Relaxed crystal structures

YAsS (Cmce), relaxed in r2SCAN:
{"group": "Cmce", "cell": {"a": 5.422, "b": 5.418, "c": 17.018}, "sites": [["Y", "8f", 0, 0.2409, 0.1458], ["As", "8d", 0.2732, 0, 0], ["S", "8f", 0, 0.243, 0.313]]}

AcAsS (Pnma), relaxed in r2SCAN:
{"group": "Pnma", "cell": {"a": 5.95, "b": 5.911, "c": 18.2}, "sites": [["Ac", "4c", 0.9856, 0.25, 0.1503], ["Ac", "4c", 0.513, 0.25, 0.8575], ["As", "8d", 0.2054, 0.0379, 0.0021], ["S", "4c", 0.9889, 0.25, 0.3174], ["S", "4c", 0.5115, 0.25, 0.6888]]}

AcAsSe (Pnma), relaxed in r2SCAN:
{"group": "Pnma", "cell": {"a": 6.116, "b": 6.057, "c": 18.551}, "sites": [["Ac", "4c", 0.986, 0.25, 0.1469], ["Ac", "4c", 0.5125, 0.25, 0.8628], ["As", "8d", 0.1994, 0.0418, 0.0024], ["Se", "4c", 0.9891, 0.25, 0.3187], ["Se", "4c", 0.511, 0.25, 0.6891]]}

AcAsS (P21/m), relaxed in r2SCAN:
{"group": "P2_1/m", "cell": {"a": 5.931, "b": 5.912, "c": 9.126, "beta": 90.87}, "sites": [["Ac", "2e", 0.9922, 0.25, 0.2997], ["Ac", "2e", 0.5067, 0.25, 0.7145], ["As", "4f", 0.2068, 0.0376, 0.004], ["S", "2e", 0.0031, 0.25, 0.6307], ["S", "2e", 0.4968, 0.25, 0.3741]]}

AcAsS (P4mm), relaxed in r2SCAN:
{"group": "P4mm", "cell": {"a": 5.94, "c": 9.083}, "sites": [["Ac", "1a", 0, 0, 0.307], ["Ac", "1b", 0.5, 0.5, 0.2828], ["Ac", "2c", 0.5, 0, 0.71], ["As", "4d", 0.2116, 0.2116, 0.0042], ["S", "1a", 0, 0, 0.6365], ["S", "1b", 0.5, 0.5, 0.6279], ["S", "2c", 0.5, 0, 0.3737]]}

AcAsS (Pnma), relaxed in r2SCAN:
{"group": "Pnma", "cell": {"a": 18.355, "b": 4.077, "c": 4.228}, "sites": [["Ac", "4c", 0.146, 0.25, 0.2238], ["As", "4c", 0.0027, 0.25, 0.6893], ["S", "4c", 0.3136, 0.25, 0.2264]]}

AcAsS (C2/m), relaxed in r2SCAN:
{"group": "I2/m", "cell": {"a": 5.948, "b": 5.911, "c": 18.207, "beta": 90.85}, "sites": [["Ac", "4i", 0.2424, 0, 0.4002], ["Ac", "4i", 0.7566, 0, 0.1075], ["As", "8j", 0.4556, 0.7878, 0.252], ["S", "4i", 0.2533, 0, 0.5673], ["S", "4i", 0.7474, 0, 0.9388]]}
